Relaxed structures: I4/mmm La2O2Te(103) on F-43m DyNiSb(110)

3 cells of La2O2Te(103) on 4 of DyNiSb(110), with [33-1] along [1-1-1]; the film is strained by +2.0% and −1.0% in the plane and −0.1% along its normal. The learned potential PET-MAD placed the film on the substrate, for up to three pairs of terminations. DFT then relaxed up to 6 Å on each side of the interface, with the rest of the substrate held and the rest of the film rigid, and the same atoms of each slab alone.

The interface (40 Dy, 42 La, 40 Ni, 42 O, 40 Sb and 21 Te atoms), relaxed in r2SCAN+rVV10:
225
Lattice="8.9006 6.2937 0 -8.9006 6.2937 0 0 0 56" pbc="T T F"
Dy -2.228 3.194 7.14
Dy 2.222 3.194 7.14
Sb -6.675 6.357 7.082
Sb -2.225 6.357 7.082
Sb 2.225 6.357 7.082
Sb 6.676 6.357 7.082
Dy -2.228 9.488 7.14
Dy 2.222 9.488 7.14
Ni -0.004 1.507 7.333
Ni -4.454 7.801 7.333
Ni -0.003 7.801 7.333
Ni 4.447 7.801 7.333
Sb -4.452 3.159 9.372
Sb -0.002 3.159 9.372
Sb 4.448 3.159 9.372
Ni -2.225 4.696 9.39
Ni 2.225 4.696 9.39
Dy -4.45 6.29 9.396
Dy 0 6.29 9.396
Dy 4.451 6.29 9.396
Sb -0.002 9.453 9.372
Ni -2.226 10.99 9.39
Ni 2.225 10.99 9.39
Dy 0 12.584 9.396
Ni 0 1.573 11.626
Dy -2.225 3.147 11.626
Dy 2.225 3.147 11.626
Sb -6.675 6.294 11.626
Sb -2.225 6.294 11.626
Sb 2.225 6.294 11.626
Sb 6.675 6.294 11.626
Ni -4.45 7.867 11.626
Ni 0 7.867 11.626
Ni 4.45 7.867 11.626
Dy -2.225 9.441 11.626
Dy 2.225 9.441 11.626
Dy 0 0 13.851
Sb -4.45 3.147 13.851
Sb 0 3.147 13.851
Sb 4.45 3.147 13.851
Ni -6.675 4.72 13.851
Ni -2.225 4.72 13.851
Ni 2.225 4.72 13.851
Ni 6.675 4.72 13.851
Dy -4.45 6.294 13.851
Dy 0 6.294 13.851
Dy 4.45 6.294 13.851
Sb 0 9.441 13.851
Ni 0 1.573 16.077
Dy -2.225 3.147 16.077
Dy 2.225 3.147 16.077
Sb -6.675 6.294 16.077
Sb -2.225 6.294 16.077
Sb 2.225 6.294 16.077
Sb 6.675 6.294 16.077
Ni -4.45 7.867 16.077
Ni 0 7.867 16.077
Ni 4.45 7.867 16.077
Dy -2.225 9.441 16.077
Dy 2.225 9.441 16.077
Dy 0 0 18.302
Sb -4.45 3.147 18.302
Sb 0 3.147 18.302
Sb 4.45 3.147 18.302
Ni -6.675 4.72 18.302
Ni -2.225 4.72 18.302
Ni 2.225 4.72 18.302
Ni 6.675 4.72 18.302
Dy -4.45 6.294 18.302
Dy 0 6.294 18.302
Dy 4.45 6.294 18.302
Sb 0 9.441 18.302
Ni 0 1.573 20.527
Dy -2.225 3.147 20.527
Dy 2.225 3.147 20.527
Sb -6.675 6.294 20.527
Sb -2.225 6.294 20.527
Sb 2.225 6.294 20.527
Sb 6.675 6.294 20.527
Ni -4.45 7.867 20.527
Ni 0 7.867 20.527
Ni 4.45 7.867 20.527
Dy -2.225 9.441 20.527
Dy 2.225 9.441 20.527
Sb -4.435 3.142 22.738
Sb -0.019 3.14 22.724
Ni -6.664 4.726 22.734
Ni -2.221 4.728 22.745
Ni 2.215 4.738 22.72
Ni 6.68 4.728 22.723
Sb -4.449 9.437 22.725
Sb 0.016 9.435 22.734
Dy -4.448 6.285 22.771
Dy 0.002 6.291 22.774
Dy 4.446 6.285 22.759
Dy 0.012 12.572 22.752
Ni 0.012 1.531 24.934
Dy 2.192 3.147 24.888
Ni 4.456 7.856 24.933
Dy -2.208 9.429 24.916
Dy -2.212 3.152 24.989
Sb -6.665 6.326 25.024
Sb -2.217 6.313 25.033
Sb 6.688 6.329 24.972
Sb 2.219 6.351 25.029
Ni -4.454 7.835 24.967
Ni 0.017 7.82 25.016
Dy 2.26 9.455 24.952
Ni -2.19 10.904 26.934
Sb 4.373 3.29 26.997
Ni -2.209 4.65 27.046
Ni 2.183 4.755 27.043
Ni -6.677 4.737 27.085
Sb 0.037 9.559 27.108
Sb -4.447 3.145 27.209
Sb 0.071 3.159 27.161
Dy -0.008 0.012 27.283
Dy 4.5 6.285 27.267
Dy -4.4 6.425 27.344
Dy -0.052 6.341 27.359
O 4.784 5.832 29.414
O -4.157 7.294 29.369
La -3.28 9.842 29.946
O -4.083 3.67 30.187
La 2.504 9.91 30.247
La 2.513 5.641 30.332
Te -0.34 7.641 30.299
La -6.437 7.745 30.287
Te -0.404 12.078 30.316
La 5.618 7.896 30.442
Te -0.361 3.661 30.689
La -3.225 5.626 30.72
O 3.521 3.521 30.915
O 3.34 7.751 31.054
O -5.633 5.721 31.153
O 2.017 1.515 32.597
O 2.075 5.651 32.628
O 1.956 9.872 32.58
La -0.275 1.523 33.304
La -0.217 5.661 33.334
Te 5.747 5.687 33.255
Te -3.142 7.802 33.312
La -0.3 9.876 33.275
La 2.899 3.558 33.387
La -6.09 5.671 33.433
La 2.853 7.804 33.396
Te -3.182 3.571 33.516
O 0.594 7.796 34.098
O 0.559 11.97 34.087
O 0.659 3.58 34.161
O -0.81 1.489 35.616
O -0.809 5.685 35.616
O -0.809 9.88 35.616
La -3.069 5.693 36.292
Te 2.932 5.689 36.349
Te -5.968 7.787 36.349
La 5.831 7.791 36.292
La -3.069 9.889 36.292
Te 2.932 9.885 36.349
La 0.041 3.584 36.419
La 0.041 7.78 36.419
La 0.041 11.976 36.419
O -2.224 3.588 37.096
O 6.677 5.686 37.096
O -2.224 7.784 37.096
O -3.606 5.685 38.603
O 5.295 7.782 38.603
O -3.606 9.88 38.603
Te 0.136 1.493 39.336
La 3.035 3.595 39.279
La -5.866 5.693 39.279
Te 0.136 5.689 39.336
La 3.035 7.791 39.279
Te 0.136 9.885 39.336
La -2.755 3.584 39.406
La 6.145 5.682 39.406
La -2.755 7.78 39.406
O -5.02 3.588 40.082
O 3.881 5.686 40.082
O -5.02 7.784 40.082
O 2.499 3.587 41.59
O -6.402 5.685 41.59
O 2.499 7.782 41.59
La 0.239 3.595 42.266
Te -2.66 5.689 42.323
La 0.239 7.791 42.266
Te 6.24 7.787 42.323
Te -2.66 9.885 42.323
La 0.239 11.987 42.266
La 3.349 5.682 42.393
La -5.552 7.78 42.393
La 3.349 9.878 42.393
O 1.085 1.49 43.069
O 1.085 5.686 43.069
O 1.085 9.882 43.069
O -0.28 3.591 44.556
O -0.28 7.787 44.556
O -0.28 11.982 44.556
La -2.527 3.592 45.185
La 6.374 5.69 45.185
La -2.527 7.788 45.185
Te 3.466 3.585 45.328
Te -5.435 5.683 45.328
Te 3.466 7.781 45.328
La 0.602 1.493 45.394
La 0.601 5.689 45.394
La 0.602 9.885 45.394
O -1.703 1.492 45.999
O -1.703 5.688 45.999
O -1.703 9.884 45.999
O -3.02 3.591 47.529
O 5.881 5.689 47.529
O -3.02 7.787 47.529
La 3.667 5.694 48.238
La -5.234 7.792 48.238
La 3.667 9.89 48.238
Te 0.654 3.596 48.263
La -2.134 5.689 48.257
Te 0.654 7.792 48.263
La 6.767 7.787 48.257
La -2.134 9.885 48.257
Te 0.654 11.988 48.263
O 4.512 3.59 48.916
O -4.388 5.688 48.916
O 4.512 7.785 48.916

The strained slab of I4/mmm La2O2Te(103) alone (42 La, 42 O and 21 Te atoms), relaxed in r2SCAN+rVV10:
105
Lattice="8.9006 6.2937 0 -8.9006 6.2937 0 0 0 33.6" pbc="T T F"
O -4.113 3.58 7.193
O 4.787 5.678 7.193
O -4.114 7.777 7.193
Te -0.255 3.581 7.865
La -3.258 5.68 7.871
La 2.538 5.679 7.877
La -6.363 7.777 7.877
Te -0.255 7.777 7.864
La 5.643 7.778 7.871
La -3.258 9.876 7.871
La 2.537 9.874 7.877
Te -0.255 11.972 7.864
O 3.424 3.581 8.591
O -5.476 5.678 8.59
O 3.424 7.777 8.59
O 2.097 1.482 10.139
O 2.097 5.678 10.139
O 2.097 9.874 10.139
La -0.211 1.482 10.745
La -0.211 5.678 10.745
La -0.212 9.874 10.745
Te -3.095 3.58 10.803
Te 5.806 5.678 10.803
Te -3.095 7.775 10.803
La 2.923 3.58 10.946
La -5.978 5.678 10.946
La 2.923 7.776 10.946
O 0.663 3.58 11.587
O 0.663 7.776 11.587
O 0.663 11.971 11.587
O -0.723 1.482 13.079
O -0.723 5.678 13.079
O -0.723 9.874 13.079
La -2.983 5.686 13.755
Te 3.019 5.682 13.812
Te -5.882 7.78 13.812
La 5.918 7.784 13.755
La -2.983 9.882 13.755
Te 3.019 9.878 13.812
La 0.127 3.577 13.882
La 0.127 7.773 13.882
La 0.127 11.969 13.882
O -2.137 3.581 14.559
O 6.763 5.679 14.559
O -2.137 7.777 14.559
O -3.519 5.678 16.066
O 5.381 7.776 16.066
O -3.519 9.874 16.066
La 3.121 3.588 16.742
La -5.779 5.686 16.742
La 3.121 7.784 16.742
Te 0.223 1.486 16.799
Te 0.222 5.682 16.799
Te 0.223 9.878 16.799
La -2.669 3.577 16.869
La 6.232 5.675 16.869
La -2.669 7.773 16.869
O -4.934 3.581 17.545
O 3.967 5.679 17.545
O -4.934 7.777 17.545
O 2.585 3.58 19.053
O -6.316 5.678 19.053
O 2.585 7.776 19.053
La 0.325 3.588 19.729
La 0.325 7.784 19.729
La 0.325 11.98 19.729
Te -2.574 5.682 19.786
Te 6.327 7.78 19.786
Te -2.574 9.878 19.786
La 3.435 5.675 19.856
La -5.465 7.773 19.856
La 3.435 9.871 19.856
O 1.171 1.483 20.532
O 1.171 5.679 20.532
O 1.171 9.875 20.532
O -0.194 3.584 22.02
O -0.194 7.78 22.02
O -0.194 11.976 22.02
La -2.44 3.585 22.648
La 6.46 5.683 22.648
La -2.44 7.781 22.648
Te 3.552 3.578 22.791
Te -5.349 5.676 22.791
Te 3.552 7.774 22.791
La 0.688 1.486 22.857
La 0.688 5.682 22.857
La 0.688 9.878 22.857
O -1.616 1.485 23.462
O -1.616 5.681 23.462
O -1.617 9.877 23.462
O -2.933 3.584 24.992
O 5.967 5.682 24.992
O -2.933 7.78 24.992
La -2.047 1.486 25.72
Te 0.741 3.59 25.726
La -2.048 5.682 25.72
La 3.753 5.688 25.701
La -5.147 7.785 25.701
Te 0.74 7.785 25.726
La -2.047 9.878 25.72
La 3.753 9.883 25.701
Te 0.74 11.981 25.726
O 4.598 3.583 26.379
O -4.302 5.681 26.379
O 4.598 7.779 26.379
